Relaxed structures: P4/nmm PrOCl(001) on P-3m1 AgScSe2(0001)

5 cells of PrOCl(001) on 6 of AgScSe2(0001), with [100] along [2-1-10]; the film is strained by −0.8% and −4.5% in the plane and +3.1% along its normal. The learned potential PET-MAD placed the film on the substrate, for up to three pairs of terminations. DFT then relaxed up to 6 Å on each side of the interface, with the rest of the substrate held and the rest of the film rigid, and the same atoms of each slab alone.

The interface (24 Ag, 30 Cl, 30 O, 30 Pr, 24 Sc and 48 Se atoms), relaxed in r2SCAN+rVV10:
186
Lattice="-1.9425 3.3646 0 -17.4828 -10.0937 0 0 0 61.44" pbc="T T F"
Ag -11.677 -6.73 6.96
Ag -5.849 -3.366 6.96
Ag -0.022 -0.001 6.96
Se -13.631 -7.864 8.291
Se -17.446 -7.823 8.288
Se -11.618 -4.459 8.288
Se -7.804 -4.499 8.291
Se -5.791 -1.094 8.288
Se -1.976 -1.135 8.291
Sc -15.499 -6.698 9.792
Sc -9.672 -3.333 9.792
Sc -3.844 0.032 9.792
Sc -11.693 -6.746 9.884
Sc -5.865 -3.381 9.884
Sc -0.037 -0.017 9.884
Se -15.534 -8.966 11.322
Se -9.706 -5.601 11.322
Se -3.878 -2.237 11.322
Se -13.598 -5.605 11.394
Se -7.77 -2.241 11.394
Se -1.943 1.124 11.394
Ag -15.54 -6.729 13.122
Ag -11.655 -6.729 13.122
Ag -9.713 -3.365 13.122
Ag -5.828 -3.365 13.122
Ag -3.885 0 13.122
Ag 0 0 13.122
Se -17.483 -7.851 14.88
Se -13.598 -7.851 14.88
Se -11.655 -4.486 14.88
Se -7.77 -4.486 14.88
Se -5.828 -1.121 14.88
Se -1.943 -1.122 14.88
Sc -15.54 -6.729 16.418
Sc -11.655 -6.729 16.418
Sc -9.713 -3.365 16.418
Sc -5.828 -3.365 16.418
Sc -3.885 0 16.418
Sc 0 0 16.418
Se -15.54 -8.972 17.955
Se -13.598 -5.608 17.955
Se -9.713 -5.608 17.955
Se -7.77 -2.243 17.955
Se -3.885 -2.243 17.955
Se -1.943 1.122 17.955
Ag -15.54 -6.729 19.713
Ag -11.655 -6.729 19.713
Ag -9.713 -3.365 19.713
Ag -5.828 -3.365 19.713
Ag -3.885 0 19.713
Ag 0 0 19.713
Se -17.483 -7.851 21.471
Se -13.598 -7.851 21.471
Se -11.655 -4.486 21.471
Se -7.77 -4.486 21.471
Se -5.828 -1.121 21.471
Se -1.943 -1.122 21.471
Sc -15.54 -6.729 23.009
Sc -11.655 -6.729 23.009
Sc -9.713 -3.365 23.009
Sc -5.828 -3.365 23.009
Sc -3.885 0 23.009
Sc 0 0 23.009
Se -15.54 -8.972 24.546
Se -13.598 -5.608 24.546
Se -9.713 -5.608 24.546
Se -7.77 -2.243 24.546
Se -3.885 -2.243 24.546
Se -1.943 1.122 24.546
Ag -15.54 -6.729 26.304
Ag -11.655 -6.729 26.304
Ag -9.713 -3.365 26.304
Ag -5.828 -3.365 26.304
Ag -3.885 0 26.304
Ag 0 0 26.304
Se -15.535 -4.486 28.028
Se -7.788 -4.495 28.038
Se -1.951 -1.124 28.016
Se -17.505 -7.865 28.092
Se -11.661 -4.488 28.119
Se -5.843 -1.127 28.063
Sc -15.521 -6.724 29.537
Sc -3.875 0.009 29.537
Sc -5.864 -3.383 29.619
Sc -9.678 -3.344 29.576
Sc -2.004 3.328 29.634
Sc -11.691 -6.749 29.657
Se -17.54 -5.65 31.116
Se -13.574 -5.595 31.14
Se -3.924 -2.256 31.109
Se -7.734 -2.221 31.115
Se -1.951 1.114 31.136
Se -9.743 -5.622 31.192
Ag -15.514 -6.742 32.446
Ag -3.875 0.017 32.541
Ag -9.685 -3.355 32.555
Cl -12.117 -4.601 34.884
Cl -8.67 -2.61 34.892
Cl -5.085 -0.553 34.857
Cl -1.627 1.461 34.916
Cl -15.629 -6.621 34.974
Pr -16.423 -9.327 36.321
Pr -12.878 -7.28 36.311
Pr -9.43 -5.292 36.299
Pr -5.908 -3.259 36.287
Pr -2.39 -1.228 36.302
O -14.648 -8.303 37.526
O -7.653 -4.267 37.513
O -4.163 -2.253 37.511
O -6.878 -1.577 37.541
O -17.376 -7.635 37.592
O -11.152 -6.285 37.554
O -13.865 -5.608 37.58
O -10.379 -3.597 37.58
O -0.669 -0.233 37.56
O -3.384 0.441 37.579
Pr -15.62 -6.621 38.8
Pr -12.123 -4.603 38.821
Pr -8.63 -2.588 38.788
Pr -5.13 -0.568 38.79
Pr -1.638 1.451 38.825
Cl -16.399 -9.315 40.164
Cl -12.902 -7.296 40.164
Cl -9.405 -5.278 40.164
Cl -5.909 -3.259 40.164
Cl -2.412 -1.24 40.164
Cl -15.621 -6.621 41.951
Cl -12.125 -4.602 41.951
Cl -8.628 -2.583 41.951
Cl -5.132 -0.565 41.951
Cl -1.635 1.454 41.951
Pr -16.399 -9.313 43.314
Pr -12.903 -7.294 43.314
Pr -9.406 -5.275 43.314
Pr -5.91 -3.256 43.314
Pr -2.413 -1.238 43.314
O -14.652 -8.304 44.549
O -11.155 -6.285 44.549
O -7.659 -4.266 44.549
O -4.162 -2.248 44.549
O -0.665 -0.229 44.549
O -17.371 -7.631 44.583
O -13.875 -5.612 44.583
O -10.378 -3.594 44.583
O -6.882 -1.575 44.583
O -3.385 0.444 44.583
Pr -15.622 -6.621 45.817
Pr -12.125 -4.602 45.817
Pr -8.629 -2.583 45.817
Pr -5.132 -0.564 45.817
Pr -1.636 1.455 45.817
Cl -16.399 -9.315 47.182
Cl -12.902 -7.296 47.182
Cl -9.405 -5.278 47.182
Cl -5.909 -3.259 47.182
Cl -2.412 -1.24 47.182
Cl -15.621 -6.621 48.969
Cl -12.125 -4.602 48.969
Cl -8.628 -2.583 48.969
Cl -5.132 -0.565 48.969
Cl -1.635 1.454 48.969
Pr -16.401 -9.312 50.372
Pr -12.904 -7.293 50.372
Pr -9.408 -5.274 50.372
Pr -5.911 -3.255 50.372
Pr -2.415 -1.237 50.372
O -14.648 -8.302 51.626
O -11.151 -6.283 51.626
O -7.655 -4.265 51.626
O -4.158 -2.246 51.626
O -0.662 -0.227 51.626
O -17.367 -7.631 51.66
O -13.87 -5.612 51.66
O -10.374 -3.594 51.66
O -6.877 -1.575 51.66
O -3.381 0.444 51.66
Pr -15.622 -6.622 52.918
Pr -12.126 -4.604 52.918
Pr -8.629 -2.585 52.918
Pr -5.132 -0.566 52.918
Pr -1.636 1.453 52.918
Cl -16.399 -9.314 54.379
Cl -12.903 -7.295 54.379
Cl -9.406 -5.277 54.379
Cl -5.91 -3.258 54.379
Cl -2.413 -1.239 54.379

The strained slab of P4/nmm PrOCl(001) alone (30 Cl, 30 O and 30 Pr atoms), relaxed in r2SCAN+rVV10:
90
Lattice="-1.9425 3.3646 0 -17.4828 -10.0937 0 0 0 33.6" pbc="T T F"
Cl -15.629 -6.628 7.089
Cl -12.133 -4.609 7.089
Cl -8.636 -2.591 7.089
Cl -5.139 -0.572 7.089
Cl -1.643 1.447 7.089
Pr -16.406 -9.319 8.533
Pr -12.909 -7.301 8.533
Pr -9.413 -5.282 8.533
Pr -5.916 -3.263 8.533
Pr -2.42 -1.244 8.533
O -14.658 -8.31 9.761
O -17.378 -7.637 9.803
O -11.161 -6.292 9.761
O -13.881 -5.619 9.803
O -7.665 -4.273 9.761
O -10.384 -3.6 9.803
O -4.168 -2.254 9.761
O -6.888 -1.581 9.803
O -0.672 -0.235 9.761
O -3.391 0.438 9.803
Pr -15.629 -6.628 11.032
Pr -12.133 -4.609 11.032
Pr -8.636 -2.591 11.032
Pr -5.14 -0.572 11.032
Pr -1.643 1.447 11.032
Cl -16.407 -9.32 12.399
Cl -12.91 -7.301 12.399
Cl -9.413 -5.283 12.399
Cl -5.917 -3.264 12.399
Cl -2.42 -1.245 12.399
Cl -15.629 -6.626 14.186
Cl -12.133 -4.607 14.186
Cl -8.636 -2.589 14.186
Cl -5.139 -0.57 14.186
Cl -1.643 1.449 14.186
Pr -16.408 -9.318 15.549
Pr -12.911 -7.299 15.549
Pr -9.414 -5.28 15.549
Pr -5.918 -3.261 15.549
Pr -2.421 -1.243 15.549
O -14.66 -8.309 16.784
O -17.379 -7.636 16.818
O -11.163 -6.29 16.784
O -13.883 -5.617 16.818
O -7.667 -4.271 16.784
O -10.386 -3.599 16.818
O -4.17 -2.253 16.784
O -6.89 -1.58 16.818
O -0.673 -0.234 16.784
O -3.393 0.439 16.818
Pr -15.63 -6.626 18.052
Pr -12.133 -4.607 18.052
Pr -8.637 -2.588 18.052
Pr -5.14 -0.569 18.052
Pr -1.644 1.449 18.052
Cl -16.407 -9.32 19.417
Cl -12.91 -7.301 19.417
Cl -9.413 -5.283 19.417
Cl -5.917 -3.264 19.417
Cl -2.42 -1.245 19.417
Cl -15.629 -6.626 21.204
Cl -12.133 -4.607 21.204
Cl -8.636 -2.589 21.204
Cl -5.139 -0.57 21.204
Cl -1.643 1.449 21.204
Pr -16.409 -9.317 22.607
Pr -12.912 -7.298 22.607
Pr -9.416 -5.279 22.607
Pr -5.919 -3.26 22.607
Pr -2.422 -1.242 22.607
O -14.656 -8.307 23.861
O -17.375 -7.636 23.895
O -11.159 -6.288 23.861
O -13.878 -5.617 23.895
O -7.663 -4.27 23.861
O -10.382 -3.599 23.895
O -4.166 -2.251 23.861
O -6.885 -1.58 23.895
O -0.67 -0.232 23.861
O -3.389 0.439 23.895
Pr -15.63 -6.628 25.153
Pr -12.134 -4.609 25.153
Pr -8.637 -2.59 25.153
Pr -5.14 -0.571 25.153
Pr -1.644 1.448 25.153
Cl -16.407 -9.319 26.614
Cl -12.911 -7.3 26.614
Cl -9.414 -5.282 26.614
Cl -5.918 -3.263 26.614
Cl -2.421 -1.244 26.614
